Relaxed point defects in Sc2Zr3N4 (P-3m1)

Each is one defect in a periodic cell, named by the atoms that it adds and removes. Nearby atoms may have rearranged, and its site needn't be the most stable one. Unless it was free, the lattice is the bulk crystal's, which may come from another functional.

Au in place of one N atom (AuN35Sc18Zr27, net moment 2.3 μB), relaxed in r2SCAN:
81
Lattice="-9.6848 0 0 4.8424 -8.3873 0 0 0 13.0963" pbc="T T T"
Zr 0 -5.592 0
Zr 0 0 0.009
N -3.222 -7.452 1.264
N 0 -7.452 1.266
N 3.222 -7.452 1.264
N -4.842 -4.651 1.26
N -1.611 -4.661 1.266
N 1.611 -4.661 1.266
N -6.449 -1.868 1.26
N -3.235 -1.868 1.26
N 0 -1.871 1.264
Sc -4.842 -6.391 2.536
Sc -7.956 -0.998 2.536
Sc -1.729 -0.998 2.536
Sc -1.608 -6.52 2.631
Sc 1.608 -6.52 2.631
Sc -6.47 -3.736 2.627
Sc -3.215 -3.736 2.627
Sc 0 -3.734 2.631
Sc -4.842 -0.916 2.627
N -6.467 -5.558 3.896
N -3.217 -5.558 3.896
N 0 -5.592 3.89
N -8.047 -2.822 3.896
N -4.842 -2.796 3.898
N -1.638 -2.822 3.896
N -6.422 -0.008 3.896
N -3.263 -0.008 3.896
Au 0 0 4.208
Zr 0 -7.424 5.221
Zr -4.842 -4.659 5.151
Zr -1.587 -4.675 5.221
Zr 1.587 -4.675 5.221
Zr -6.456 -1.864 5.151
Zr -3.229 -1.864 5.151
Zr -2.929 -7.283 5.368
Zr 2.929 -7.283 5.368
Zr 0 -2.209 5.368
Zr -4.842 -6.507 7.899
Zr -1.591 -6.51 7.95
Zr 1.591 -6.51 7.95
Zr 0 -3.755 7.95
Zr -6.466 -3.733 7.85
Zr -3.219 -3.733 7.85
Zr -8.057 -0.94 7.899
Zr -4.842 -0.921 7.85
Zr -1.628 -0.94 7.899
N -6.448 -5.596 9.205
N -3.237 -5.596 9.205
N -8.071 -2.786 9.205
N -4.842 -2.796 9.168
N -1.614 -2.786 9.205
N -6.465 -0.005 9.205
N -3.22 -0.005 9.205
N 0 0 9.202
N 0 -5.592 9.251
Sc -4.842 -4.647 10.436
Sc -6.445 -1.87 10.436
Sc -3.239 -1.87 10.436
Sc -3.236 -7.46 10.457
Sc 0 -7.468 10.466
Sc 3.236 -7.46 10.457
Sc -1.625 -4.653 10.466
Sc 1.625 -4.653 10.466
Sc 0 -1.855 10.457
N -4.842 -6.524 11.81
N -1.613 -6.523 11.808
N 1.613 -6.523 11.808
N -6.456 -3.727 11.794
N -3.229 -3.727 11.794
N 0 -3.729 11.808
N -8.071 -0.932 11.81
N -4.842 -0.933 11.794
N -1.614 -0.932 11.81
Zr -1.609 -8.379 13.073
Zr 1.609 -8.379 13.073
Zr -3.219 -5.591 13.073
Zr 3.219 -5.591 13.073
Zr -4.842 -2.796 13.084
Zr -1.61 -2.804 13.073
Zr 1.61 -2.804 13.073
